Relaxed structures from a DFT study of an O vacancy holding one H in amorphous Ga-Zn oxide (Ga:Zn = 1:5)

They can include metastable forms and reference structures, such as a clean host or a free molecule. Learned potentials proposed many of the starting structures, and made any amorphous part.

A periodic cell (Ga12HO77Zn60, charge +1), relaxed in r2SCAN:
150
Lattice="12.2873 0 0 0 12.2873 0 0 0 12.2873" pbc="T T T"
Zn 11.433 5.624 0.113
O 7.263 8.569 0.114
Zn 8.318 0.68 0.225
Zn 0.8 2.559 0.216
O 9.85 6.96 0.31
Zn 2.17 12.132 0.335
O 4.968 10.942 0.389
O 0.956 6.274 0.525
Zn 11.167 0.698 0.565
Zn 3.688 9.677 0.632
O 2.399 3.46 0.729
O 3.583 1.117 0.862
O 4.158 6.076 0.997
Zn 8.638 5.566 1.084
O 12.237 8.88 1.117
O 9.388 1.991 1.154
Zn 2.361 5.223 1.429
Zn 9.214 10.27 1.359
O 7.676 11.505 1.392
Zn 5.513 4.733 1.521
O 10.354 4.744 1.711
O 10.601 11.527 1.696
Zn 1.38 7.691 1.781
Zn 10.726 7.821 1.83
Zn 4.737 12.167 1.818
O 12.254 1.725 1.939
O 7.046 5.937 1.996
Zn 7.213 7.974 1.977
O 2.972 8.658 1.959
Zn 12.191 10.513 2.139
O 1.635 11.409 2.079
Zn 2.967 2.371 2.292
Zn 11.594 3.404 2.546
O 9.046 8.715 2.55
Zn 4.22 7.216 2.63
O 5.617 8.496 2.821
Zn 8.735 2.498 2.948
O 4.484 3.551 2.894
O 5.907 0.888 3.01
Zn 0.871 0.523 3.242
O 2.434 6.298 3.175
Zn 2.471 10.063 3.241
Ga 7.313 11.987 3.193
O 0.789 4.245 3.389
O 4.111 11.112 3.543
O 11.132 6.976 3.583
Zn 10.315 12.16 3.594
O 7.228 3.491 3.651
Zn 10.024 5.329 3.679
O 8.701 0.707 3.804
Ga 5.718 2.513 3.868
Zn 6.96 5.433 3.942
O 2.388 1.537 3.956
O 10.205 3.386 4.049
O 11.946 11.389 3.966
Zn 3.556 4.92 4.101
Zn 0.628 6.095 4.054
Ga 5.258 9.729 4.09
Zn 9.48 8.055 4.313
O 6.931 10.525 4.261
O 5.154 5.971 4.38
O 1.474 9.032 4.498
O 8.582 6.272 4.69
Zn 3.594 0.267 4.839
Zn 1.312 3.034 4.785
Zn 0.584 10.41 5.442
O 5.022 2 5.563
O 4.518 8.845 5.552
Ga 10.532 2.703 5.703
O 2.788 4.066 5.68
O 0.581 6.282 5.983
Zn 4.927 6.952 6.001
Zn 2.376 8.292 6.008
O 10.319 0.847 6.129
O 9.019 8.776 6.124
Zn 7.564 10.242 6.059
O 1.119 12.279 6.105
O 12.257 2.929 6.18
O 4.181 11.642 6.478
O 7.438 12.164 6.495
Zn 8.227 6.769 6.564
Ga 3.884 2.965 6.691
O 8.924 2.97 6.664
Zn 5.676 0.505 6.895
Zn 11.297 6.375 6.858
O 11.476 10.552 6.856
Ga 11.787 0.084 6.951
Ga 8.657 1.089 6.992
Zn 1.9 5.304 6.993
O 3.179 6.832 7.078
O 6.44 6.627 7.234
Zn 4.557 9.861 7.245
Ga 10.191 9.419 7.426
O 1.976 9.701 7.368
Zn 2.42 11.712 7.401
O 2.795 1.8 7.616
O 9.652 5.78 7.623
O 6.576 9.508 7.606
Zn 0.928 2.394 7.792
O 11.284 8.044 8.018
O 4.443 4.023 8.076
Ga 9.084 4.035 8.187
Zn 5.929 5.105 8.373
O 12.032 0.93 8.606
O 1.28 4.176 8.595
Zn 0.549 9.22 8.57
O 5.561 0.945 8.782
O 8.569 1.086 8.816
Zn 6.027 7.924 8.765
O 9.444 10.335 8.833
Zn 3.109 7.418 8.943
O 4.333 8.977 9.026
Zn 7.536 10.259 8.988
O 7.52 4.239 9.124
O 10.454 3.357 9.158
Zn 3.73 1.19 9.264
Zn 3.057 4.128 9.437
Zn 10.417 6.929 9.386
O 2.598 11.887 9.357
Zn 10.324 1.515 9.641
Ga 7.037 0.659 9.816
Zn 12.014 4.258 9.818
O 8.675 7.506 9.913
O 5.91 6.415 10.015
O 1.6 8.34 10.031
Zn 3.063 10.072 9.987
Zn 0.77 12.214 10.017
O 12.057 10.46 10.101
H 3.352 2.548 10.349
O 3.04 5.886 10.251
Zn 7.768 5.853 10.345
O 11.762 6.105 10.398
Ga 10.258 10.868 10.435
O 7.258 11.236 10.52
Zn 1.324 6.598 10.907
O 10.069 0.299 11.145
Zn 6.988 3.432 11.076
O 7.078 1.587 11.369
Zn 4.649 5.911 11.419
Ga 8.861 8.193 11.612
Zn 0.607 9.405 11.588
O 0.668 0.762 11.743
O 11.717 3.667 11.709
O 8.435 4.588 11.693
O 2.301 10.369 11.74
O 9.778 9.755 11.797
O 5.347 3.997 11.937
Zn 3.96 2.665 12.02
Zn 6.676 10.403 12.186
Zn 9.891 3.405 12.278

A periodic cell (Ga12HO77Zn60, charge +1), relaxed in HSE06:
150
Lattice="12.2873 0 0 0 12.2873 0 0 0 12.2873" pbc="T T T"
Zn 9.882 3.41 0.019
Zn 11.432 5.621 0.105
O 7.27 8.585 0.125
Zn 8.311 0.692 0.237
Zn 0.794 2.563 0.216
O 9.851 6.964 0.312
Zn 2.182 12.132 0.316
O 4.975 10.918 0.448
Zn 11.17 0.694 0.546
O 0.953 6.272 0.514
Zn 3.67 9.666 0.604
O 2.396 3.455 0.729
O 3.586 1.116 0.868
O 4.159 6.077 0.996
Zn 8.635 5.574 1.075
O 12.245 8.875 1.119
O 9.38 1.99 1.169
Zn 9.199 10.267 1.346
Zn 2.362 5.225 1.409
O 7.678 11.514 1.401
Zn 5.512 4.737 1.521
O 10.34 4.742 1.719
O 10.601 11.514 1.667
Zn 1.384 7.68 1.777
Zn 10.725 7.825 1.833
Zn 4.725 12.167 1.841
O 12.241 1.725 1.926
O 7.047 5.941 1.998
Zn 7.201 7.982 1.982
O 2.971 8.657 1.952
Zn 12.196 10.52 2.117
O 1.645 11.397 2.058
Zn 2.973 2.377 2.294
O 9.05 8.721 2.55
Zn 11.584 3.399 2.554
Zn 4.213 7.218 2.624
O 4.484 3.554 2.896
O 5.617 8.482 2.86
O 5.905 0.891 3.023
Zn 8.726 2.497 2.969
Zn 0.888 0.526 3.203
O 2.412 6.297 3.159
Zn 2.48 10.059 3.23
Ga 7.306 11.99 3.198
O 0.793 4.22 3.383
Zn 10.31 12.17 3.533
O 11.129 6.968 3.579
O 4.109 11.108 3.568
O 7.216 3.495 3.655
Zn 10.014 5.325 3.683
O 8.698 0.699 3.805
Ga 5.712 2.517 3.87
Zn 6.947 5.438 3.942
O 11.943 11.416 3.934
O 2.389 1.529 3.952
O 10.204 3.382 4.062
Zn 3.546 4.927 4.092
Zn 0.619 6.062 4.058
Ga 5.257 9.731 4.102
Zn 9.48 8.044 4.308
O 6.924 10.532 4.263
O 5.141 5.97 4.388
O 1.501 9.07 4.536
O 8.575 6.273 4.693
Zn 1.318 3.028 4.791
Zn 3.588 0.263 4.857
Zn 0.541 10.435 5.4
O 5.025 2.016 5.564
O 4.532 8.858 5.577
Ga 10.531 2.685 5.705
O 2.789 4.071 5.674
O 0.532 6.201 5.975
Zn 4.916 6.949 6.009
Zn 2.437 8.38 6.045
O 10.317 0.837 6.141
O 9.034 8.783 6.119
Zn 7.573 10.246 6.054
O 1.124 12.258 6.108
O 12.255 2.878 6.17
O 4.192 11.648 6.5
O 7.439 12.166 6.497
Zn 8.219 6.767 6.563
Ga 3.885 2.978 6.684
O 8.93 2.958 6.669
Ga 11.795 0.085 6.947
Zn 5.683 0.53 6.89
Zn 11.278 6.376 6.871
O 11.482 10.552 6.852
Ga 8.66 1.081 6.992
Zn 1.899 5.314 6.983
O 3.161 6.847 7.081
O 6.433 6.623 7.235
Zn 4.62 9.88 7.27
Ga 10.199 9.424 7.417
Zn 2.422 11.698 7.404
O 2.02 9.701 7.472
O 2.8 1.815 7.601
O 9.633 5.776 7.634
O 6.609 9.503 7.617
Zn 0.934 2.399 7.79
O 11.275 8.045 8.017
O 4.442 4.031 8.064
Ga 9.079 4.027 8.185
Zn 5.935 5.098 8.377
O 12.037 0.924 8.598
O 1.27 4.176 8.598
Zn 0.534 9.21 8.59
O 5.575 0.97 8.776
O 8.569 1.067 8.81
Zn 6.035 7.911 8.769
O 9.47 10.334 8.834
Zn 3.11 7.435 8.948
O 4.361 8.97 9.042
Zn 7.571 10.273 8.987
O 10.446 3.348 9.149
O 7.523 4.23 9.125
Zn 3.741 1.202 9.239
Zn 3.051 4.139 9.417
Zn 10.408 6.933 9.387
O 2.6 11.915 9.358
Zn 10.324 1.501 9.617
Ga 7.037 0.665 9.814
Zn 11.995 4.251 9.819
O 8.674 7.503 9.933
Zn 3.043 10.081 9.93
O 5.916 6.401 10.019
O 1.587 8.326 10.046
Zn 0.771 12.219 10.014
O 12.063 10.462 10.111
O 3.043 5.888 10.245
H 3.356 2.558 10.348
Zn 7.77 5.845 10.339
O 11.753 6.097 10.388
Ga 10.271 10.866 10.439
O 7.22 11.241 10.506
Zn 1.32 6.576 10.893
O 10.076 0.295 11.134
Zn 6.983 3.433 11.082
O 7.091 1.59 11.361
Zn 4.644 5.897 11.413
Ga 8.858 8.193 11.623
Zn 0.629 9.399 11.586
O 0.676 0.766 11.738
O 11.704 3.666 11.715
O 8.429 4.586 11.697
O 2.317 10.373 11.708
O 9.768 9.754 11.786
O 5.346 3.994 11.944
Zn 3.956 2.665 12.028
Zn 6.668 10.418 12.182

A periodic cell (Ga12O78Zn60), relaxed in r2SCAN:
150
Lattice="12.2873 0 0 0 12.2873 0 0 0 12.2873" pbc="T T T"
Zn 11.493 5.593 0.109
O 7.245 8.532 0.124
Zn 8.488 0.647 0.157
O 9.859 6.936 0.298
O 5.05 10.885 0.432
O 1.009 6.246 0.516
Zn 3.649 9.751 0.522
Zn 2.124 12.185 0.513
Zn 11.317 0.837 0.705
O 3.646 1.062 0.932
O 2.376 3.392 0.864
O 4.133 5.995 0.981
O 12.238 8.909 1.035
O 9.569 2.005 1.059
Zn 8.709 5.482 1.079
Zn 9.248 10.287 1.375
O 7.718 11.552 1.393
Zn 5.545 4.713 1.529
O 10.662 11.519 1.543
Zn 2.267 5.126 1.598
Zn 1.384 7.732 1.637
O 10.467 4.699 1.652
Zn 10.739 7.845 1.774
Zn 4.828 12.126 1.833
O 2.962 8.693 1.852
O 7.112 5.887 1.99
Zn 7.245 7.916 1.976
Zn 12.18 10.483 2.173
O 1.603 11.44 2.249
Zn 2.985 2.306 2.344
Zn 4.177 7.254 2.449
O 9.058 8.709 2.517
Zn 11.667 3.314 2.556
O 11.918 1.424 2.671
Zn 8.855 2.508 2.86
O 4.549 3.528 2.89
O 5.663 8.287 2.95
O 5.869 0.807 3.191
O 2.589 6.299 3.247
Ga 7.387 11.997 3.223
O 0.83 4.324 3.288
Zn 2.494 10.02 3.254
Zn 10.5 0.075 3.388
O 7.312 3.452 3.522
O 11.216 7.036 3.515
O 4.175 10.994 3.51
Zn 10.174 5.376 3.645
O 8.776 0.745 3.737
Zn 0.925 0.331 3.755
Ga 5.796 2.539 3.887
Zn 7.113 5.381 3.947
O 2.512 1.524 4.026
O 10.211 3.474 4.046
Zn 0.733 6.208 4.026
O 11.725 11.018 4.003
Zn 3.734 4.94 4.127
Ga 5.33 9.651 4.09
O 7 10.47 4.216
Zn 9.548 8.115 4.29
O 1.529 8.922 4.475
Zn 3.892 0.29 4.712
Zn 1.364 3.092 4.699
O 5.401 5.627 4.74
O 8.7 6.309 4.681
Zn 0.492 10.212 5.435
O 5.118 2.056 5.601
Ga 10.547 2.688 5.647
O 2.808 4.09 5.644
O 4.593 8.809 5.582
O 0.569 6.267 5.944
O 1.041 12.228 5.885
Zn 5.02 6.927 6.043
Zn 2.502 8.312 5.993
Zn 7.588 10.266 6.047
O 10.319 0.838 6.126
O 0.003 2.871 6.078
O 9.055 8.809 6.106
O 4.239 11.652 6.426
O 7.417 12.2 6.421
Zn 8.261 6.77 6.539
O 8.948 2.973 6.64
Ga 3.888 2.982 6.667
Ga 11.802 0.077 6.908
Zn 1.94 5.344 6.938
Zn 11.313 6.356 6.86
Zn 5.682 0.549 6.958
Ga 8.649 1.097 6.955
O 11.56 10.529 6.989
O 3.228 6.846 7.082
Zn 4.59 9.897 7.247
Zn 2.426 11.8 7.226
O 6.523 6.661 7.32
O 2.002 9.743 7.282
Ga 10.198 9.415 7.437
O 2.778 1.756 7.495
O 9.669 5.771 7.635
O 6.594 9.538 7.594
Zn 0.948 2.437 7.735
O 11.299 8.036 8.012
O 4.401 4.025 8.084
Ga 9.066 4.03 8.169
Zn 5.896 5.103 8.366
O 1.217 4.252 8.472
Zn 0.562 9.303 8.51
O 12.062 0.95 8.555
O 5.495 0.928 8.842
O 8.521 1.088 8.778
Zn 6.042 7.941 8.8
O 9.434 10.327 8.829
Zn 3.136 7.451 8.937
O 4.348 9.017 9.031
Zn 7.531 10.274 8.991
O 7.5 4.225 9.104
O 10.409 3.362 9.192
O 2.491 11.867 9.221
Zn 3.617 1.207 9.271
Zn 2.976 4.157 9.44
Zn 10.412 6.952 9.387
Zn 10.31 1.49 9.575
Zn 11.994 4.323 9.713
Ga 7.009 0.671 9.834
O 8.661 7.492 9.915
Zn 3.005 10.126 9.921
O 5.898 6.404 10.031
O 1.608 8.417 10.007
O 12.04 10.5 10.082
Zn 0.758 12.255 10.06
O 3.024 5.945 10.225
Zn 7.756 5.831 10.327
O 11.769 6.142 10.404
Ga 10.243 10.87 10.436
O 2.863 2.531 10.502
O 7.26 11.244 10.522
Zn 1.329 6.654 10.888
O 10.081 0.306 11.087
Zn 7.028 3.416 11.079
O 7.155 1.578 11.392
Zn 4.621 5.856 11.407
Zn 0.595 9.479 11.547
O 11.866 3.659 11.603
Ga 8.845 8.162 11.622
O 8.506 4.562 11.653
O 2.264 10.507 11.717
O 0.645 0.795 11.846
Zn 1.232 2.663 11.78
O 9.724 9.746 11.774
O 5.396 3.982 11.938
Zn 4.017 2.653 12.11
Zn 10.019 3.397 12.116
Zn 6.759 10.399 12.2

A periodic cell (Ga12HO77Zn60, net moment 1 μB), relaxed in r2SCAN:
150
Lattice="12.2873 0 0 0 12.2873 0 0 0 12.2873" pbc="T T T"
Zn 10.098 3.346 0.085
Zn 11.364 5.861 0.079
O 7.154 8.649 0.093
Zn 8.404 0.625 0.171
O 9.766 7.062 0.336
Zn 2.344 12.038 0.312
Zn 11.466 0.615 0.409
O 0.973 6.231 0.427
O 4.961 10.976 0.536
Zn 3.795 9.586 0.714
O 3.622 1.16 0.882
O 8.733 2.357 1.022
O 4.149 5.963 1.037
Zn 8.733 5.55 1.131
O 12.229 8.852 1.087
O 1.556 3.429 1.291
Zn 2.391 5.158 1.345
Zn 9.187 10.247 1.303
O 7.694 11.523 1.37
O 10.609 4.713 1.51
O 10.627 11.487 1.454
Zn 1.39 7.646 1.645
Zn 5.52 4.657 1.713
Zn 10.661 7.915 1.851
Zn 7.161 8.006 1.947
O 7.103 5.967 1.982
O 2.96 8.576 1.998
O 1.618 11.397 2.048
Zn 4.632 12.155 2.001
Zn 12.155 10.486 2.12
O 11.741 1.539 2.196
Zn 2.906 2.361 2.227
Zn 12.052 3.446 2.309
O 8.981 8.761 2.563
Zn 4.225 7.151 2.693
O 5.563 8.553 2.806
Zn 8.565 2.599 2.972
O 4.325 3.515 2.969
O 5.887 0.9 3.061
Zn 10.422 0.23 3.155
Zn 0.835 0.499 3.219
O 2.385 6.162 3.151
Zn 2.395 10.006 3.225
Ga 7.332 12.025 3.161
O 6.992 3.578 3.553
O 11.127 7.037 3.56
O 3.973 11.114 3.631
O 8.719 0.765 3.713
Zn 10.475 5.183 3.757
O 2.26 1.585 3.943
Ga 5.581 2.495 3.942
O 0.207 4.464 3.901
O 11.836 11.377 3.885
O 10.038 3.333 4.017
Zn 7.017 5.507 3.957
Zn 0.705 6.405 4.128
Ga 5.211 9.774 4.111
Zn 3.533 4.899 4.188
O 5.127 6.015 4.322
Zn 9.455 8.013 4.306
O 6.861 10.626 4.292
O 1.425 8.97 4.511
O 8.631 6.26 4.718
Zn 1.198 3.075 4.821
Zn 3.188 0.149 4.996
Zn 0.424 10.362 5.316
Ga 10.407 2.481 5.567
O 4.504 8.85 5.552
O 5.01 2.062 5.676
O 2.714 4.025 5.725
Zn 4.969 6.98 5.998
Zn 7.588 10.197 6.019
O 1.307 12.107 6.001
O 12.19 2.357 6.095
O 0.704 6.581 6.069
Zn 2.326 8.295 6.089
O 9.102 8.865 6.089
O 10.23 0.664 6.184
O 4.188 11.605 6.521
O 8.828 2.834 6.555
Zn 8.218 6.738 6.563
Ga 11.93 0.228 6.817
Zn 5.665 0.507 6.844
Ga 3.816 2.944 6.809
Zn 11.358 6.525 6.845
O 11.645 10.61 6.936
O 7.454 12.013 6.854
Zn 1.96 5.394 6.99
O 3.271 6.841 7.096
Ga 8.688 1.021 7.178
O 6.438 6.595 7.234
Zn 4.626 9.803 7.287
Ga 10.233 9.557 7.4
O 9.734 5.834 7.528
O 2.107 9.604 7.534
Zn 2.443 11.575 7.491
O 6.621 9.419 7.587
O 2.738 1.807 7.778
Zn 0.868 2.486 7.85
Ga 9.115 4.038 7.955
O 11.233 8.132 8.084
O 4.304 4.08 8.161
Zn 5.902 5.028 8.371
O 1.183 4.318 8.462
O 12.123 0.907 8.586
Zn 0.534 9.251 8.588
O 5.593 1.071 8.706
O 10.614 3.332 8.675
Zn 6.183 7.861 8.843
Zn 7.5 10.545 8.78
O 9.444 10.481 8.779
O 7.614 4.317 8.882
O 8.616 1.254 8.991
Zn 3.239 7.383 8.979
O 4.455 8.92 9.103
Zn 10.315 6.93 9.335
Zn 3.79 1.127 9.385
O 2.656 11.801 9.411
Zn 2.891 4.12 9.513
Zn 10.484 1.696 9.732
Zn 11.889 4.304 9.687
Ga 7.005 0.815 9.824
O 8.559 7.417 9.9
O 1.564 8.327 10.039
Zn 3.104 9.969 10
Zn 0.817 12.185 9.968
O 5.911 6.288 10.05
O 12.038 10.496 10.165
Zn 7.751 5.634 10.315
O 3.066 5.906 10.291
O 11.664 6.071 10.418
Ga 10.222 10.917 10.42
O 7.205 11.336 10.438
H 2.341 3.129 10.75
Zn 1.308 6.572 10.813
O 10.075 0.356 11.189
O 11.582 3.038 11.232
O 6.778 1.49 11.513
Zn 4.704 5.708 11.458
Ga 8.711 8.196 11.551
Zn 0.644 9.406 11.574
O 0.871 0.713 11.738
O 8.601 4.605 11.693
O 9.648 9.756 11.701
Zn 4.767 1.986 11.807
Zn 1.141 2.66 11.832
O 2.402 10.248 11.789
Zn 7.285 3.272 12.066
Zn 6.634 10.522 12.11
O 5.43 3.836 12.188

A periodic cell (Ga12HO77Zn60, net moment 1 μB), relaxed in HSE06:
150
Lattice="12.2873 0 0 0 12.2873 0 0 0 12.2873" pbc="T T T"
Zn 10.092 3.351 0.081
Zn 11.375 5.876 0.072
O 7.172 8.658 0.105
Zn 8.402 0.634 0.177
Zn 2.355 12.031 0.306
Zn 11.473 0.601 0.395
O 0.98 6.239 0.425
O 9.78 7.066 0.35
O 4.972 10.951 0.566
Zn 3.791 9.571 0.689
O 3.639 1.142 0.887
O 8.733 2.363 1.029
O 4.16 5.962 1.047
Zn 8.733 5.561 1.113
O 12.243 8.839 1.112
O 1.606 3.417 1.238
Zn 2.397 5.166 1.327
Zn 9.181 10.254 1.302
O 7.698 11.533 1.378
O 10.634 11.478 1.447
O 10.634 4.702 1.497
Zn 5.525 4.655 1.722
Zn 1.4 7.631 1.682
Zn 10.666 7.917 1.874
O 7.112 5.971 1.983
Zn 7.17 8.012 1.956
O 2.977 8.573 1.994
O 1.626 11.379 2.04
Zn 4.642 12.143 2.013
Zn 12.158 10.488 2.12
O 11.753 1.532 2.174
Zn 2.924 2.349 2.218
Zn 12.128 3.42 2.227
O 8.997 8.769 2.567
Zn 4.235 7.156 2.693
O 5.581 8.546 2.837
Zn 8.557 2.601 2.986
O 4.317 3.514 2.976
Zn 10.427 0.236 3.133
O 5.887 0.9 3.079
O 2.35 6.174 3.131
Zn 0.84 0.485 3.199
Zn 2.412 9.996 3.218
Ga 7.334 12.031 3.167
O 6.973 3.587 3.535
Zn 10.571 5.114 3.648
O 11.104 6.992 3.567
O 3.979 11.106 3.645
O 8.724 0.762 3.705
O 0.246 4.405 3.843
O 2.263 1.568 3.928
Ga 5.577 2.5 3.942
O 11.834 11.387 3.879
O 10.014 3.341 4.049
Zn 6.989 5.518 3.958
Zn 0.691 6.355 4.145
Ga 5.219 9.773 4.121
Zn 3.505 4.902 4.168
O 5.087 6.019 4.322
Zn 9.421 7.992 4.312
O 6.858 10.638 4.297
O 1.432 8.997 4.527
Zn 1.203 3.038 4.827
O 8.515 6.335 4.769
Zn 3.185 0.135 4.998
Zn 0.41 10.382 5.312
Ga 10.4 2.488 5.585
O 4.507 8.857 5.563
O 5.023 2.089 5.68
O 2.705 4.024 5.716
Zn 4.942 6.974 6.005
Zn 7.606 10.213 6.018
O 1.302 12.121 6.005
O 12.181 2.362 6.101
O 0.653 6.535 6.061
Zn 2.353 8.337 6.092
O 9.125 8.914 6.083
O 10.227 0.679 6.2
O 4.194 11.611 6.531
O 8.823 2.836 6.572
Zn 8.169 6.744 6.605
Ga 11.926 0.237 6.822
Zn 5.665 0.527 6.846
Ga 3.817 2.961 6.8
Zn 11.311 6.544 6.838
O 11.647 10.627 6.941
O 7.457 12.026 6.858
Zn 1.932 5.392 6.976
O 3.233 6.847 7.091
Ga 8.687 1.028 7.188
O 6.389 6.605 7.266
Zn 4.669 9.816 7.289
Ga 10.24 9.577 7.4
O 9.701 5.841 7.545
Zn 2.442 11.562 7.479
O 6.642 9.423 7.598
O 2.095 9.604 7.562
O 2.745 1.821 7.761
Zn 0.877 2.482 7.845
Ga 9.101 4.043 7.963
O 4.302 4.087 8.148
O 11.22 8.141 8.079
Zn 5.894 5.032 8.399
O 1.171 4.316 8.46
O 12.123 0.911 8.586
Zn 0.52 9.242 8.605
O 5.598 1.083 8.706
O 10.593 3.339 8.682
O 9.462 10.488 8.789
Zn 7.526 10.569 8.771
O 7.606 4.316 8.892
Zn 6.158 7.866 8.86
O 8.611 1.246 8.996
Zn 3.216 7.392 8.972
O 4.448 8.918 9.097
Zn 10.32 6.935 9.336
Zn 3.787 1.127 9.364
O 2.647 11.809 9.396
Zn 2.885 4.136 9.489
Zn 10.482 1.692 9.724
Zn 11.882 4.294 9.688
Ga 6.997 0.819 9.826
O 8.576 7.412 9.93
O 1.558 8.317 10.045
Zn 3.084 9.976 9.966
Zn 0.813 12.178 9.963
O 5.916 6.293 10.075
O 12.04 10.489 10.181
Zn 7.755 5.638 10.314
O 3.07 5.903 10.292
O 11.667 6.063 10.412
Ga 10.23 10.914 10.43
O 7.176 11.34 10.428
H 2.367 3.07 10.695
Zn 1.312 6.562 10.814
O 10.075 0.35 11.188
O 11.583 3.027 11.235
O 6.788 1.492 11.511
Zn 4.705 5.705 11.467
Ga 8.723 8.198 11.568
Zn 0.659 9.401 11.588
O 0.879 0.697 11.733
O 8.603 4.604 11.695
O 9.649 9.757 11.703
Zn 4.778 1.988 11.816
Zn 1.156 2.637 11.792
O 2.416 10.243 11.771
Zn 7.29 3.269 12.073
Zn 6.635 10.527 12.11
O 5.442 3.838 12.204

A periodic cell (Ga12HO77Zn60, charge -1), relaxed in r2SCAN:
150
Lattice="12.2873 0 0 0 12.2873 0 0 0 12.2873" pbc="T T T"
Zn 10.01 3.379 0.143
Zn 11.357 5.884 0.099
O 7.161 8.639 0.092
Zn 8.423 0.63 0.164
Zn 11.526 0.86 0.288
Zn 2.357 12.096 0.31
O 9.774 7.082 0.367
O 0.953 6.288 0.456
O 4.985 10.993 0.557
Zn 3.787 9.627 0.693
O 3.675 1.146 0.958
O 4.153 6.003 1.029
O 8.638 2.365 1.064
Zn 8.71 5.6 1.141
O 12.231 8.901 1.089
O 1.623 3.441 1.151
Zn 2.396 5.193 1.295
Zn 9.265 10.314 1.307
O 10.659 11.632 1.326
O 7.718 11.533 1.387
O 10.606 4.729 1.523
Zn 5.516 4.703 1.736
Zn 1.389 7.69 1.677
Zn 10.678 7.96 1.867
O 7.095 6.011 2.006
Zn 7.188 8.057 1.964
O 2.97 8.62 1.992
Zn 12.148 10.593 2.017
O 1.635 11.436 2.041
Zn 4.657 12.146 2.049
O 11.79 1.596 2.197
Zn 2.885 2.387 2.204
Zn 12.179 3.478 2.171
O 9.01 8.825 2.57
Zn 4.23 7.191 2.677
O 5.575 8.586 2.801
Zn 10.433 0.333 3.046
Zn 8.519 2.629 3.012
O 4.313 3.533 2.962
O 5.905 0.915 3.108
O 2.368 6.203 3.118
Zn 0.833 0.518 3.233
Zn 2.385 10.041 3.221
Ga 7.354 12.04 3.181
O 6.959 3.614 3.591
O 11.098 7.022 3.553
O 3.971 11.126 3.65
O 8.741 0.787 3.714
Zn 10.562 5.136 3.652
O 0.25 4.457 3.817
O 11.787 11.399 3.815
O 2.266 1.607 3.937
Ga 5.552 2.519 3.96
O 9.992 3.367 4.047
Zn 6.986 5.544 3.976
Zn 3.504 4.926 4.15
Zn 0.695 6.421 4.104
Ga 5.216 9.791 4.118
O 5.089 6.051 4.297
Zn 9.427 8.012 4.316
O 6.871 10.632 4.293
O 1.395 8.987 4.477
Zn 1.191 3.086 4.817
O 8.534 6.34 4.764
Zn 3.174 0.179 5.002
Zn 0.333 10.362 5.241
O 4.505 8.862 5.545
Ga 10.395 2.484 5.565
O 4.995 2.104 5.7
O 2.715 4.055 5.691
O 1.261 12.082 5.942
O 0.681 6.621 6.031
Zn 4.948 6.991 5.988
Zn 7.604 10.215 6.029
O 12.175 2.37 6.071
Zn 2.264 8.296 6.068
O 9.098 8.888 6.096
O 10.216 0.667 6.183
O 4.169 11.602 6.504
O 8.858 2.846 6.608
Zn 8.168 6.697 6.614
Ga 11.909 0.211 6.808
Zn 5.652 0.512 6.81
Ga 3.775 2.985 6.827
O 7.443 12.04 6.79
Zn 11.358 6.498 6.858
O 11.621 10.591 6.911
Zn 1.958 5.423 6.956
O 3.253 6.866 7.068
Ga 8.677 1.021 7.178
O 6.373 6.557 7.258
Zn 4.616 9.808 7.276
Ga 10.227 9.531 7.416
Zn 2.393 11.53 7.429
O 9.723 5.823 7.542
O 2.072 9.572 7.529
O 6.613 9.412 7.59
O 2.683 1.759 7.658
Zn 0.833 2.499 7.845
Ga 9.122 4.035 8.023
O 11.224 8.108 8.11
O 4.183 4.047 8.263
O 1.091 4.371 8.312
Zn 5.804 4.984 8.424
O 12.093 0.904 8.56
Zn 0.512 9.24 8.604
O 5.568 0.991 8.684
O 10.595 3.384 8.837
Zn 6.121 7.84 8.828
Zn 7.493 10.47 8.832
O 9.433 10.457 8.793
O 7.573 4.331 8.878
O 8.566 1.256 8.985
Zn 3.206 7.365 8.963
O 4.421 8.913 9.08
Zn 3.731 1.112 9.245
Zn 10.338 6.845 9.349
O 2.63 11.77 9.338
Zn 2.607 4.074 9.653
Ga 6.968 0.785 9.817
Zn 10.425 1.697 9.769
Zn 12.04 4.149 9.851
O 8.593 7.398 9.917
Zn 3.072 9.966 9.974
Zn 0.822 12.223 9.95
O 5.891 6.292 10.061
O 1.534 8.321 10.063
O 12.044 10.518 10.159
Zn 7.728 5.643 10.311
O 3.046 5.911 10.28
O 11.657 5.976 10.448
Ga 10.227 10.911 10.425
O 7.174 11.314 10.451
H 3.767 1.978 10.63
Zn 1.284 6.544 10.818
O 10.009 0.33 11.155
O 11.448 2.77 11.405
Zn 4.668 5.695 11.446
O 6.748 1.488 11.501
Zn 1.286 2.82 11.525
Ga 8.725 8.197 11.557
Zn 0.653 9.425 11.572
O 0.992 0.815 11.669
O 8.559 4.636 11.723
O 9.664 9.75 11.714
O 2.407 10.293 11.772
Zn 4.803 2.008 11.912
Zn 7.267 3.27 12.086
Zn 6.657 10.514 12.15
O 5.437 3.865 12.234
